Relaxed structures: I4/mcm W5Si3(110) on F-43m AlAs(110)

4 cells of W5Si3(110) on 6 of AlAs(110), with [001] along [1-1-1]; the film is strained by +2.3% and −0.4% in the plane and −0.6% along its normal. The learned potential PET-MAD placed the film on the substrate, for up to three pairs of terminations. DFT then relaxed up to 6 Å on each side of the interface, with the rest of the substrate held and the rest of the film rigid, and the same atoms of each slab alone.

The interface (54 Al, 54 As, 48 Si and 80 W atoms), relaxed in r2SCAN+rVV10:
236
Lattice="8.0146 5.6672 0 -8.0146 11.3344 0 0 0 44.8" pbc="T T F"
As -2.008 4.08 7.209
As 2 4.08 7.209
As -6.015 9.747 7.209
As -2.008 9.747 7.209
As 2 9.747 7.209
As -2.008 15.415 7.209
Al -0.003 5.238 7.888
Al 4.004 5.238 7.888
Al -4.011 10.906 7.888
Al -0.003 10.905 7.888
Al 4.004 10.905 7.888
Al -0.003 16.573 7.888
Al -2.003 2.849 9.331
Al 2.004 2.849 9.331
Al -6.01 8.516 9.331
Al -2.003 8.516 9.331
Al 2.004 8.516 9.331
Al -2.003 14.183 9.331
As -0.001 1.425 9.444
As -4.008 7.093 9.444
As -0.001 7.093 9.444
As 4.007 7.093 9.444
As -4.008 12.76 9.444
As -0.001 12.76 9.444
As -2.003 4.222 11.408
As 2.005 4.222 11.408
Al 0.002 5.652 11.447
Al 4.009 5.652 11.447
As -6.01 9.889 11.408
As -2.003 9.889 11.408
As 2.004 9.889 11.408
Al -4.006 11.32 11.447
Al 0.002 11.32 11.447
Al 4.009 11.32 11.447
As -2.003 15.557 11.408
Al 0.001 16.987 11.447
As 0 1.417 13.43
Al -2.004 2.834 13.43
Al 2.004 2.834 13.43
As -4.007 7.084 13.43
As 0 7.084 13.43
As 4.007 7.084 13.43
Al -6.011 8.501 13.43
Al -2.004 8.501 13.43
Al 2.004 8.501 13.43
As -4.007 12.751 13.43
As 0 12.751 13.43
Al -2.004 14.168 13.43
Al 0 0 15.434
As -2.004 4.25 15.434
As 2.004 4.25 15.434
As 6.011 4.25 15.434
Al -4.007 5.667 15.434
Al 0 5.667 15.434
Al 4.007 5.667 15.434
As -6.011 9.918 15.434
As -2.004 9.918 15.434
As 2.004 9.918 15.434
Al -4.007 11.334 15.434
Al 0 11.334 15.434
As 0 1.417 17.438
Al -2.004 2.834 17.438
Al 2.004 2.834 17.438
As -4.007 7.084 17.438
As 0 7.084 17.438
As 4.007 7.084 17.438
Al -6.011 8.501 17.438
Al -2.004 8.501 17.438
Al 2.004 8.501 17.438
As -4.007 12.751 17.438
As 0 12.751 17.438
Al -2.004 14.168 17.438
Al 4.031 11.186 19.285
As 5.971 4.343 19.369
Al 0.129 5.533 19.366
Al 3.852 5.598 19.405
As 1.957 9.929 19.393
As -2.019 10.004 19.391
Al -7.975 11.331 19.404
Al -0.006 11.367 19.45
As -1.943 4.202 19.497
As -5.978 9.945 19.472
Al -4.015 11.413 19.518
As 2.024 4.037 19.613
As -4.077 7.101 21.071
Al -2.031 8.424 21.199
As -0.054 7.047 21.299
Al 1.953 8.475 21.332
Al -2.095 14.211 21.282
As 0.211 1.479 21.351
As 3.962 7.113 21.384
As -0.079 12.854 21.398
Al 1.959 14.147 21.443
Al 6.056 8.348 21.459
As -3.832 12.532 21.759
Al 2.178 2.329 22.726
Al -3.54 6.132 23.136
Al -0.129 16.863 23.073
As 5.75 4.447 23.213
As 1.53 9.866 23.291
Al -0.508 5.995 23.45
As -2.414 9.102 23.57
Al 3.827 7.021 23.845
Al -2.543 11.531 23.801
As 1.855 5.431 23.907
Al -0.106 12.686 23.872
As -2.031 2.959 23.985
As -6.058 8.706 23.983
Si 2.988 10.736 25.027
Si 0.884 0.799 25.136
Si 4.709 3.452 25.135
W -0.193 10.314 25.134
W -0.358 15.189 25.143
W 2.014 3.237 25.22
W -2.353 5.247 25.178
W 6.064 6.181 25.181
W -4.007 7.613 25.235
Si -1.16 7.788 25.245
W 1.611 8.105 25.204
W -4.498 12.403 25.333
W -1.799 12.922 26.046
W -0.558 2.709 26.11
W 3.433 5.513 26.141
W 0.297 5.823 26.108
W 4.148 8.684 26.059
W -5.807 10.137 26.14
W 1.499 12.547 26.091
W -2.708 9.916 26.185
W 5.803 4.251 27.433
W 1.821 9.985 27.364
Si -0.554 11.165 27.448
Si 0.176 14.4 27.446
W 1.779 1.426 27.538
W 3.804 2.848 27.548
Si 1.452 4.041 27.512
Si -1.809 4.498 27.479
W 7.796 5.697 27.453
Si 5.436 6.899 27.461
W -2.155 7.111 27.53
Si 2.162 7.325 27.49
Si -4.53 8.321 27.501
W -0.184 8.55 27.505
W 3.845 11.356 27.479
Si -3.86 11.602 27.564
W -0.601 2.726 28.822
W 3.414 5.577 28.805
W 0.225 5.84 28.809
W 4.221 8.661 28.797
W -2.591 9.793 28.814
W -5.807 10.081 28.832
W 1.405 12.664 28.79
W -1.777 12.937 28.801
Si 2.787 10.645 29.722
Si 0.78 0.723 29.76
Si 4.846 3.601 29.757
W -2.391 5.26 29.844
W 6.005 6.132 29.816
Si -1.177 7.819 29.772
W 1.633 8.12 29.831
W 0.007 10.398 29.82
W -0.388 15.182 29.816
W 2.009 3.317 29.871
W -4.012 7.55 29.854
W -4.396 12.346 29.87
Si -0.192 4.287 30.842
Si 1.811 5.703 30.844
Si 3.815 7.12 30.842
Si 5.818 8.537 30.844
Si -4.2 9.953 30.844
Si -2.196 11.371 30.842
Si -0.193 12.787 30.844
Si 1.811 14.204 30.842
W 0.002 1.886 31.839
W 4.009 4.72 31.839
W -0.386 6.687 31.84
W -2.002 8.97 31.839
W 3.621 9.52 31.84
W -6.397 10.937 31.84
W 2.006 11.804 31.839
W -2.39 13.771 31.84
Si 2.813 2.159 31.947
Si 6.821 4.993 31.947
Si -3.198 6.409 31.947
Si 0.81 9.243 31.947
W 1.407 4.151 32.868
W -1.788 4.418 32.866
W 5.414 6.985 32.868
W 2.219 7.251 32.866
W -4.604 8.402 32.868
W -0.597 11.235 32.868
W -3.792 11.502 32.866
W 0.215 14.335 32.866
W 1.807 1.451 34.172
Si -0.549 2.66 34.221
W 3.815 2.868 34.172
W 5.814 4.285 34.172
Si 3.458 5.494 34.221
W 7.823 5.701 34.172
Si 0.162 5.907 34.222
W -2.196 7.118 34.172
W -0.197 8.535 34.172
Si 4.17 8.741 34.222
Si -2.553 9.744 34.221
W 1.812 9.952 34.172
Si -5.849 10.157 34.222
W 3.81 11.369 34.172
Si 1.455 12.578 34.221
Si -1.841 12.991 34.222
W 1.44 4.1 35.598
W -1.825 4.472 35.602
W 5.448 6.934 35.598
W 2.183 7.306 35.602
W -4.571 8.35 35.598
W -0.563 11.184 35.598
W -3.828 11.556 35.602
W 0.179 14.39 35.602
W 0.01 1.871 36.536
Si 2.811 2.161 36.543
W 4.017 4.705 36.536
Si 6.818 4.995 36.543
Si -3.2 6.412 36.543
W -0.397 6.7 36.538
W -1.994 8.955 36.536
Si 0.807 9.245 36.543
W 3.611 9.534 36.538
W -6.408 10.951 36.538
W 2.013 11.789 36.536
W -2.401 13.784 36.538
Si -0.195 4.281 37.625
Si 1.806 5.703 37.626
Si 3.812 7.115 37.625
Si 5.813 8.536 37.626
Si -4.205 9.953 37.626
Si -2.199 11.365 37.625
Si -0.197 12.787 37.626
Si 1.808 14.199 37.625

The strained slab of I4/mcm W5Si3(110) alone (48 Si and 80 W atoms), relaxed in r2SCAN+rVV10:
128
Lattice="8.0146 5.6672 0 -8.0146 11.3344 0 0 0 25.6" pbc="T T F"
Si 0.814 0.762 6.462
Si 4.822 3.595 6.461
Si -1.192 7.849 6.462
Si 2.816 10.682 6.462
W 2.082 3.221 6.741
W -2.46 5.393 6.742
W 6.088 6.055 6.741
W -3.932 7.475 6.741
W 1.547 8.227 6.742
W 0.075 10.31 6.741
W -4.461 12.473 6.742
W -0.453 15.307 6.742
W -0.579 2.733 7.585
W 3.428 5.566 7.585
W 0.203 5.878 7.585
W 4.21 8.712 7.585
W -2.585 9.819 7.585
W -5.807 10.126 7.585
W 1.423 12.653 7.585
W -1.799 12.959 7.585
W 1.812 1.47 8.937
W 3.822 2.891 8.937
Si 1.452 4.111 8.93
W 5.819 4.304 8.937
Si -1.828 4.5 8.929
W 7.83 5.724 8.937
Si 5.459 6.945 8.93
W -2.189 7.142 8.937
Si 2.179 7.333 8.929
Si -4.559 8.361 8.932
W -0.192 8.554 8.937
W 1.818 9.976 8.937
Si -0.551 11.195 8.932
W 3.816 11.388 8.937
Si -3.832 11.584 8.931
Si 0.174 14.418 8.931
W -0.588 2.745 10.252
W 3.419 5.578 10.252
W 0.211 5.867 10.252
W 4.218 8.701 10.252
W -2.591 9.829 10.253
W -5.801 10.118 10.252
W 1.416 12.662 10.253
W -1.793 12.952 10.252
Si 0.813 0.764 11.213
Si 4.82 3.598 11.213
Si -1.191 7.848 11.213
Si 2.817 10.682 11.213
W 2.002 3.333 11.273
W -2.38 5.28 11.271
W 6.009 6.167 11.273
W -4.009 7.584 11.274
W 1.628 8.113 11.271
W -0.002 10.417 11.274
W -4.383 12.364 11.273
W -0.376 15.197 11.273
Si -0.189 4.307 12.294
Si 1.814 5.723 12.296
Si 3.818 7.141 12.294
Si 5.822 8.557 12.296
Si -4.197 9.974 12.296
Si -2.193 11.391 12.294
Si -0.189 12.807 12.296
Si 1.815 14.225 12.294
W 0.005 1.907 13.291
W 4.013 4.74 13.291
W -0.383 6.707 13.291
W -1.998 8.991 13.291
W 3.624 9.541 13.291
W -6.394 10.958 13.291
W 2.009 11.824 13.291
W -2.386 13.791 13.291
Si 2.817 2.18 13.399
Si 6.824 5.013 13.399
Si -3.194 6.43 13.399
Si 0.813 9.263 13.399
W 1.41 4.172 14.319
W -1.785 4.438 14.317
W 5.418 7.005 14.319
W 2.222 7.272 14.317
W -4.601 8.422 14.319
W -0.593 11.256 14.319
W -3.789 11.522 14.317
W 0.219 14.356 14.317
W 1.81 1.472 15.624
W 3.819 2.888 15.623
W 5.817 4.305 15.624
W 7.826 5.722 15.623
W -2.192 7.139 15.623
W -0.194 8.556 15.624
W 1.815 9.972 15.623
W 3.814 11.389 15.624
Si -0.546 2.68 15.673
Si 3.462 5.514 15.673
Si 0.166 5.927 15.674
Si 4.173 8.761 15.674
Si -2.549 9.764 15.673
Si -5.845 10.178 15.674
Si 1.458 12.598 15.673
Si -1.838 13.011 15.674
W 1.444 4.12 17.05
W 5.451 6.954 17.05
W -4.567 8.371 17.05
W -0.56 11.204 17.05
W -1.821 4.492 17.054
W 2.186 7.326 17.054
W -3.825 11.576 17.054
W 0.182 14.41 17.054
W 0.013 1.892 17.987
Si 2.814 2.182 17.995
W 4.021 4.725 17.987
Si 6.821 5.015 17.995
Si -3.197 6.432 17.995
W -0.393 6.721 17.99
W -1.991 8.976 17.987
Si 0.811 9.266 17.995
W 3.614 9.554 17.99
W -6.404 10.971 17.99
W 2.017 11.809 17.987
W -2.397 13.805 17.99
Si -0.192 4.302 19.077
Si 1.81 5.723 19.078
Si 3.815 7.135 19.077
Si 5.817 8.557 19.078
Si -4.202 9.973 19.078
Si -2.196 11.386 19.077
Si -0.194 12.807 19.078
Si 1.812 14.219 19.077

The interface (54 Al, 54 As, 48 Si and 80 W atoms), relaxed in r2SCAN+rVV10:
236
Lattice="8.0146 5.6672 0 -8.0146 11.3344 0 0 0 44.8" pbc="T T F"
As -2.008 4.08 6.968
As 2 4.08 6.968
As -6.015 9.747 6.968
As -2.008 9.747 6.968
As 2 9.747 6.968
As -2.008 15.415 6.968
Al -0.003 5.238 7.647
Al 4.004 5.238 7.647
Al -4.011 10.906 7.647
Al -0.003 10.905 7.647
Al 4.004 10.905 7.647
Al -0.003 16.573 7.647
Al -2.003 2.849 9.09
Al 2.004 2.849 9.09
Al -6.01 8.516 9.09
Al -2.003 8.516 9.09
Al 2.004 8.516 9.09
Al -2.003 14.183 9.09
As -0.001 1.425 9.203
As -4.008 7.093 9.203
As -0.001 7.093 9.203
As 4.007 7.093 9.203
As -4.008 12.76 9.203
As -0.001 12.76 9.203
As -2.003 4.222 11.166
As 2.005 4.222 11.166
Al 0.002 5.652 11.206
Al 4.009 5.652 11.206
As -6.01 9.889 11.166
As -2.003 9.889 11.166
As 2.004 9.889 11.166
Al -4.006 11.32 11.206
Al 0.002 11.32 11.206
Al 4.009 11.32 11.206
As -2.003 15.557 11.166
Al 0.001 16.987 11.206
As 0 1.417 13.189
Al -2.004 2.834 13.189
Al 2.004 2.834 13.189
As -4.007 7.084 13.189
As 0 7.084 13.189
As 4.007 7.084 13.189
Al -6.011 8.501 13.189
Al -2.004 8.501 13.189
Al 2.004 8.501 13.189
As -4.007 12.751 13.189
As 0 12.751 13.189
Al -2.004 14.168 13.189
Al 0 0 15.192
As -2.004 4.25 15.192
As 2.004 4.25 15.192
As 6.011 4.25 15.192
Al -4.007 5.667 15.192
Al 0 5.667 15.192
Al 4.007 5.667 15.192
As -6.011 9.918 15.192
As -2.004 9.918 15.192
As 2.004 9.918 15.192
Al -4.007 11.334 15.192
Al 0 11.334 15.192
As 0 1.417 17.196
Al -2.004 2.834 17.196
Al 2.004 2.834 17.196
As -4.007 7.084 17.196
As 0 7.084 17.196
As 4.007 7.084 17.196
Al -6.011 8.501 17.196
Al -2.004 8.501 17.196
Al 2.004 8.501 17.196
As -4.007 12.751 17.196
As 0 12.751 17.196
Al -2.004 14.168 17.196
As -2.011 4.409 19.082
As -6.011 9.892 19.145
As 1.997 9.961 19.143
Al 4.022 5.646 19.175
As -2.031 9.853 19.23
Al -7.999 11.332 19.202
Al -4.018 11.295 19.163
Al -0.057 11.283 19.16
As -1.994 15.575 19.219
As 2.021 4.245 19.251
Al -4.036 5.744 19.264
Al 0.05 5.726 19.3
Al -2.008 2.949 20.964
Al 1.954 8.46 21.042
As -0.037 1.605 21.069
As 4.02 7.166 21.085
As -0.09 12.681 21.141
Al 1.929 14.025 21.061
Al -1.995 8.415 21.236
As -4.025 12.647 21.202
Al -2.072 14.121 21.205
Al 2.073 2.861 21.298
As -4.022 7.047 21.39
As 0.032 7.029 21.449
As -6.483 10.159 22.557
As 1.953 10.101 22.89
Al -4.261 10.949 23.003
Al 7.582 6.041 23.111
As -2.394 3.832 23.169
Al 4.112 5.918 23.177
As -2.138 15.482 23.234
As -1.949 9.746 23.334
Al -0.029 11.629 23.355
As 2.385 4.117 23.526
Al -4.026 5.696 23.544
Al 0.324 6.959 24.11
Si -1.658 5.577 24.534
Si 2.341 8.43 24.53
Si 0.427 15.336 24.555
Si -3.747 12.687 24.661
Si 1.093 3.228 25.396
W 4.202 3.678 25.407
W 2.615 6.092 25.386
W -1.559 3.1 25.514
Si 5.329 6.328 25.53
Si -4.761 7.821 25.457
W -1.907 8.066 25.451
W -3.45 10.278 25.529
W 2.034 10.858 25.489
W 0.007 0.867 25.644
W 0.462 13.037 25.62
Si -0.713 10.594 25.658
W -0.003 5.331 26.422
W -3.379 5.806 26.374
W 0.592 8.539 26.416
W 3.918 8.332 26.481
W -2.075 12.595 26.508
W -5.43 12.78 26.53
W -1.316 15.58 26.477
W -6.053 9.779 26.552
W 2.26 4.155 27.682
Si -2.081 3.984 27.801
W 4.268 5.59 27.827
Si 1.933 6.788 27.771
Si -1.378 7.168 27.791
W -3.703 8.411 27.84
Si 2.649 10.087 27.82
W 2.306 12.688 27.841
Si -3.389 14.326 27.819
W 0.268 2.746 27.921
W 6.268 7.004 27.903
W -1.713 9.828 27.9
Si -4.035 11.055 27.863
W 0.305 11.248 27.916
Si -7.414 11.447 27.905
Si -0.02 13.888 27.883
W -0.126 5.453 29.172
W -3.311 5.717 29.159
W 3.895 8.304 29.164
W 0.698 8.538 29.161
W -6.093 9.679 29.199
W -2.114 12.528 29.183
W -5.326 12.827 29.19
W -1.329 15.646 29.16
Si 1.358 3.529 30.094
Si 5.255 6.274 30.121
Si -4.701 7.698 30.108
Si -0.713 10.531 30.141
W 0.087 0.903 30.215
W -1.522 3.187 30.217
W 4.094 3.737 30.215
W 2.486 6.02 30.217
W -1.917 7.987 30.215
W -3.525 10.271 30.217
W 2.09 10.821 30.215
W 0.482 13.104 30.217
Si -1.72 5.587 31.21
Si 0.284 7.004 31.207
Si 2.287 8.42 31.21
Si 4.291 9.838 31.207
Si -5.727 11.254 31.207
Si -3.724 12.671 31.21
Si -1.72 14.088 31.207
Si 0.284 15.504 31.21
W 2.094 2.32 32.205
W 0.478 4.604 32.205
W 6.101 5.154 32.205
W -3.917 6.57 32.205
W 4.485 7.437 32.205
W -5.533 8.854 32.205
W 0.09 9.404 32.205
W -1.526 11.688 32.205
Si -0.718 2.043 32.312
Si 3.289 4.876 32.312
Si -2.722 9.127 32.312
Si 1.286 11.96 32.312
W -2.123 4.035 33.236
W 1.884 6.868 33.236
W -1.313 7.134 33.235
W 2.694 9.968 33.235
W -4.127 11.118 33.236
W -7.324 11.385 33.235
W -0.119 13.952 33.236
W -3.317 14.218 33.235
W 0.286 2.738 34.545
W 2.28 4.181 34.543
W 4.294 5.572 34.545
W 6.288 7.015 34.543
W -3.731 8.432 34.543
W -1.717 9.822 34.545
W 0.277 11.265 34.543
W 2.29 12.656 34.545
Si -0.059 5.389 34.568
Si -3.385 5.775 34.569
Si 3.948 8.223 34.568
Si 0.622 8.609 34.569
Si -6.07 9.64 34.568
Si -2.063 12.474 34.568
Si -5.388 12.859 34.569
Si -1.381 15.693 34.569
W -2.025 4.062 35.966
W 1.982 6.895 35.966
W -1.413 7.11 35.965
W 2.594 9.944 35.965
W -4.028 11.146 35.966
W -7.424 11.361 35.965
W -0.021 13.979 35.966
W -3.417 14.194 35.965
W 2.06 2.303 36.843
W 0.515 4.629 36.844
W 6.068 5.137 36.843
W -3.95 6.553 36.843
W 4.522 7.463 36.844
W -5.496 8.88 36.844
W 0.057 9.387 36.843
W -1.489 11.713 36.844
Si -0.72 2.042 36.95
Si 3.288 4.876 36.95
Si -2.723 9.126 36.95
Si 1.284 11.96 36.95
Si 0.279 7.005 37.869
Si 4.287 9.839 37.869
Si -5.732 11.256 37.869
Si -1.725 14.089 37.869

The strained slab of I4/mcm W5Si3(110) alone (48 Si and 80 W atoms), relaxed in r2SCAN+rVV10:
128
Lattice="8.0146 5.6672 0 -8.0146 11.3344 0 0 0 26.88" pbc="T T F"
Si -1.72 5.585 6.817
Si 2.287 8.418 6.817
Si -3.724 12.668 6.817
Si 0.284 15.502 6.817
Si 1.285 3.459 7.654
Si 5.293 6.293 7.654
Si -4.725 7.709 7.654
Si -0.718 10.543 7.654
W 0.053 0.874 7.845
W -1.489 3.212 7.844
W 4.06 3.707 7.844
W 2.518 6.045 7.844
W -1.951 7.957 7.844
W -3.493 10.296 7.845
W 2.057 10.791 7.844
W 0.514 13.129 7.844
W -0.024 5.515 8.696
W -3.416 5.653 8.696
W 3.983 8.349 8.696
W 0.591 8.487 8.696
W -6.035 9.765 8.696
W -2.028 12.599 8.696
W -5.42 12.738 8.696
W -1.413 15.571 8.696
W 0.277 2.776 10.076
Si -2.065 3.962 10.098
W 2.294 4.142 10.076
W 4.285 5.61 10.076
Si 1.942 6.795 10.098
W 6.301 6.976 10.076
Si -1.375 7.206 10.097
W -3.717 8.392 10.076
W -1.726 9.86 10.076
Si 2.632 10.039 10.097
Si -4.069 11.046 10.098
W 0.29 11.226 10.076
Si -7.386 11.456 10.097
W 2.281 12.694 10.076
Si -0.061 13.88 10.098
Si -3.379 14.29 10.097
W -0.106 5.443 11.401
W -3.335 5.725 11.4
W 3.902 8.277 11.401
W 0.673 8.559 11.4
W -6.117 9.693 11.401
W -2.109 12.527 11.401
W -5.338 12.809 11.4
W -1.331 15.643 11.4
Si 1.285 3.459 12.349
Si 5.293 6.293 12.349
Si -4.726 7.709 12.349
Si -0.718 10.543 12.349
W 0.086 0.901 12.443
W -1.522 3.184 12.446
W 4.093 3.734 12.443
W 2.485 6.018 12.446
W -1.918 7.985 12.443
W -3.526 10.268 12.446
W 2.09 10.818 12.443
W 0.481 13.102 12.446
Si -1.721 5.584 13.438
Si 0.283 7.002 13.436
Si 2.286 8.418 13.438
Si 4.29 9.835 13.436
Si -5.728 11.252 13.436
Si -3.725 12.668 13.438
Si -1.721 14.086 13.436
Si 0.283 15.502 13.438
W 2.093 2.318 14.434
W 0.477 4.601 14.433
W 6.1 5.151 14.434
W -3.918 6.568 14.434
W 4.484 7.435 14.433
W -5.534 8.852 14.433
W 0.089 9.402 14.434
W -1.527 11.685 14.433
Si -0.719 2.04 14.541
Si 3.289 4.874 14.541
Si -2.722 9.124 14.541
Si 1.285 11.958 14.541
W -2.124 4.032 15.464
W 1.884 6.866 15.464
W -1.314 7.132 15.464
W 2.693 9.966 15.464
W -4.128 11.116 15.464
W -7.325 11.382 15.464
W -0.12 13.95 15.464
W -3.318 14.216 15.464
W 0.286 2.736 16.773
W 2.28 4.179 16.772
Si -0.06 5.387 16.796
W 4.293 5.569 16.773
Si -3.386 5.773 16.797
W 6.287 7.013 16.772
Si 3.947 8.221 16.796
W -3.731 8.429 16.772
Si 0.622 8.607 16.797
Si -6.071 9.638 16.796
W -1.718 9.82 16.773
W 0.276 11.263 16.772
Si -2.064 12.471 16.796
W 2.289 12.653 16.773
Si -5.389 12.857 16.797
Si -1.382 15.691 16.797
W -2.026 4.059 18.194
W 1.982 6.893 18.194
W -1.414 7.108 18.194
W 2.594 9.941 18.194
W -4.029 11.143 18.194
W -7.425 11.358 18.194
W -0.022 13.977 18.194
W -3.417 14.192 18.194
W 2.06 2.301 19.071
W 0.514 4.627 19.073
W 6.067 5.134 19.071
W -3.951 6.551 19.071
W 4.521 7.46 19.073
W -5.497 8.877 19.073
W 0.056 9.384 19.071
W -1.49 11.711 19.073
Si -0.72 2.04 19.178
Si 3.287 4.873 19.178
Si -2.724 9.124 19.178
Si 1.283 11.957 19.178
Si 0.278 7.003 20.098
Si 4.286 9.836 20.098
Si -5.733 11.253 20.098
Si -1.725 14.087 20.098

The interface (54 Al, 54 As, 48 Si and 80 W atoms), relaxed in r2SCAN+rVV10:
236
Lattice="8.0146 5.6672 0 -8.0146 11.3344 0 0 0 44.8" pbc="T T F"
As -2.008 4.08 7.16
As 2 4.08 7.16
As -6.015 9.747 7.16
As -2.008 9.747 7.16
As 2 9.747 7.16
As -2.008 15.415 7.16
Al -0.003 5.238 7.839
Al 4.004 5.238 7.839
Al -4.011 10.906 7.839
Al -0.003 10.905 7.839
Al 4.004 10.905 7.839
Al -0.003 16.573 7.839
Al -2.003 2.849 9.282
Al 2.004 2.849 9.282
Al -6.01 8.516 9.282
Al -2.003 8.516 9.282
Al 2.004 8.516 9.282
Al -2.003 14.183 9.282
As -0.001 1.425 9.395
As -4.008 7.093 9.395
As -0.001 7.093 9.395
As 4.007 7.093 9.395
As -4.008 12.76 9.395
As -0.001 12.76 9.395
As -2.003 4.222 11.358
As 2.005 4.222 11.358
Al 0.002 5.652 11.398
Al 4.009 5.652 11.398
As -6.01 9.889 11.358
As -2.003 9.889 11.358
As 2.004 9.889 11.358
Al -4.006 11.32 11.398
Al 0.002 11.32 11.398
Al 4.009 11.32 11.398
As -2.003 15.557 11.358
Al 0.001 16.987 11.398
As 0 1.417 13.381
Al -2.004 2.834 13.381
Al 2.004 2.834 13.381
As -4.007 7.084 13.381
As 0 7.084 13.381
As 4.007 7.084 13.381
Al -6.011 8.501 13.381
Al -2.004 8.501 13.381
Al 2.004 8.501 13.381
As -4.007 12.751 13.381
As 0 12.751 13.381
Al -2.004 14.168 13.381
Al 0 0 15.385
As -2.004 4.25 15.385
As 2.004 4.25 15.385
As 6.011 4.25 15.385
Al -4.007 5.667 15.385
Al 0 5.667 15.385
Al 4.007 5.667 15.385
As -6.011 9.918 15.385
As -2.004 9.918 15.385
As 2.004 9.918 15.385
Al -4.007 11.334 15.385
Al 0 11.334 15.385
As 0 1.417 17.388
Al -2.004 2.834 17.388
Al 2.004 2.834 17.388
As -4.007 7.084 17.388
As 0 7.084 17.388
As 4.007 7.084 17.388
Al -6.011 8.501 17.388
Al -2.004 8.501 17.388
Al 2.004 8.501 17.388
As -4.007 12.751 17.388
As 0 12.751 17.388
Al -2.004 14.168 17.388
As -2.059 4.277 19.347
As -6.015 9.956 19.337
As 2.002 4.22 19.405
Al -0.018 5.627 19.351
Al 4.008 5.617 19.388
Al -4.013 5.734 19.438
Al 7.997 5.671 19.392
As -1.988 9.905 19.438
As 2.02 9.953 19.361
Al -3.975 11.327 19.37
Al -0.008 11.348 19.437
As -1.987 15.56 19.397
Al 2.033 8.374 21.217
Al 5.854 8.415 21.239
As -0.094 1.503 21.327
As -0.043 7.116 21.274
Al 1.917 14.187 21.303
Al 1.999 2.742 21.382
As -4.039 7.239 21.441
As -3.932 12.735 21.36
Al -1.965 14.191 21.438
As 3.971 6.91 21.47
Al -1.994 8.591 21.539
As 0.006 12.703 21.517
As -2.164 4.418 22.995
As -6.098 10.273 22.96
Al 0.08 5.589 23.137
As 2.039 9.818 23.156
Al -3.744 11.24 23.303
As 1.976 4.093 23.392
As 6.114 4.437 23.379
Al 3.781 11.494 23.413
Al 0.012 0.526 23.568
Al 3.833 5.653 23.672
As -1.65 9.861 23.748
Al 0.346 11.594 23.773
Si 0.922 7.26 25.15
Si 2.886 8.73 25.108
Si -3.133 13.022 25.142
Si -1.046 14.353 25.118
Si -2.966 4.412 25.233
Si -6.934 9.98 25.17
Si -1.005 5.982 25.299
Si -5.135 11.684 25.299
Si 1.916 3.751 25.93
W 0.658 1.167 26.123
W 4.768 4.148 26.114
W 3.179 6.394 26.12
Si -4.073 8.034 26.107
W -1.281 8.406 26.138
W -2.909 10.559 26.141
W 2.834 11.228 26.09
W 1.088 13.253 26.108
Si 5.967 6.643 26.173
W -0.772 3.45 26.268
Si -0.08 10.844 26.261
W 1.337 8.924 27.149
W 0.627 5.687 27.206
W -2.688 6.119 27.181
W 4.575 8.556 27.165
W -5.426 9.946 27.18
W -1.499 12.809 27.184
W -4.69 13.281 27.175
W -0.706 15.983 27.154
W -1.069 1.669 28.545
W 0.942 3.081 28.489
Si -1.44 4.279 28.538
W 2.941 4.496 28.481
W 4.951 5.912 28.519
Si 2.604 7.11 28.499
W -5.067 7.324 28.487
Si -0.692 7.549 28.506
W -3.066 8.733 28.507
Si 3.258 10.377 28.482
Si -3.429 11.365 28.515
W 0.927 11.584 28.525
Si -6.733 11.808 28.493
Si 0.61 14.176 28.478
Si -2.704 14.656 28.491
W -1.068 10.15 28.554
W 4.529 8.619 29.848
W -1.475 12.861 29.845
W -0.647 15.942 29.838
W 0.535 5.78 29.883
W -2.67 6.046 29.857
W 1.349 8.875 29.859
W -5.484 10.043 29.856
W -4.658 13.14 29.872
Si 1.942 3.783 30.777
Si 5.949 6.617 30.777
Si -4.069 8.034 30.777
Si -0.062 10.867 30.777
W 0.743 1.226 30.882
W -0.865 3.509 30.885
W 4.751 4.059 30.882
W 3.142 6.343 30.885
W -1.26 8.31 30.882
W -2.869 10.593 30.885
W 2.747 11.143 30.882
W 1.139 13.427 30.885
Si -3.067 4.493 31.875
Si -1.064 5.909 31.877
Si 0.94 7.326 31.875
Si 2.944 8.743 31.877
Si -7.074 10.16 31.877
Si -5.071 11.577 31.875
Si -3.067 12.993 31.877
Si -1.063 14.41 31.875
W 2.752 2.643 32.871
W 1.135 4.928 32.869
W 6.76 5.476 32.871
W -3.259 6.893 32.871
W 5.143 7.761 32.869
W -4.876 9.178 32.869
W 0.749 9.727 32.871
W -0.868 12.011 32.869
Si -0.061 2.364 32.953
Si 3.947 5.198 32.953
Si -2.064 9.448 32.953
Si 1.943 12.282 32.953
W -1.457 4.343 33.91
W 2.551 7.177 33.91
W -0.665 7.471 33.911
W 3.343 10.305 33.911
W -3.46 11.427 33.91
W -6.676 11.722 33.911
W 0.547 14.261 33.91
W -2.668 14.555 33.911
W -1.059 1.663 35.214
W 0.935 3.07 35.215
W 2.948 4.496 35.214
Si 0.563 5.727 35.223
W 4.942 5.903 35.215
Si -2.693 6.082 35.225
W -5.076 7.32 35.215
Si 4.57 8.56 35.223
W -3.063 8.747 35.214
Si 1.314 8.916 35.225
Si -5.448 9.977 35.223
W -1.068 10.154 35.215
W 0.944 11.58 35.214
Si -1.441 12.811 35.223
Si -4.697 13.166 35.225
Si -0.689 16 35.225
W -1.405 4.271 36.58
W 2.602 7.104 36.58
W -0.715 7.549 36.581
W 3.292 10.383 36.581
W -3.409 11.355 36.58
W -6.726 11.8 36.581
W 0.599 14.188 36.58
W -2.719 14.633 36.581
W 2.673 2.756 37.409
W 1.21 4.819 37.409
W 6.68 5.589 37.409
W -3.338 7.006 37.409
W 5.217 7.652 37.409
W -4.801 9.069 37.409
W 0.669 9.839 37.409
W -0.794 11.903 37.409
Si -0.063 2.363 37.652
Si 3.945 5.197 37.652
Si -2.066 9.447 37.652
Si 1.941 12.281 37.652
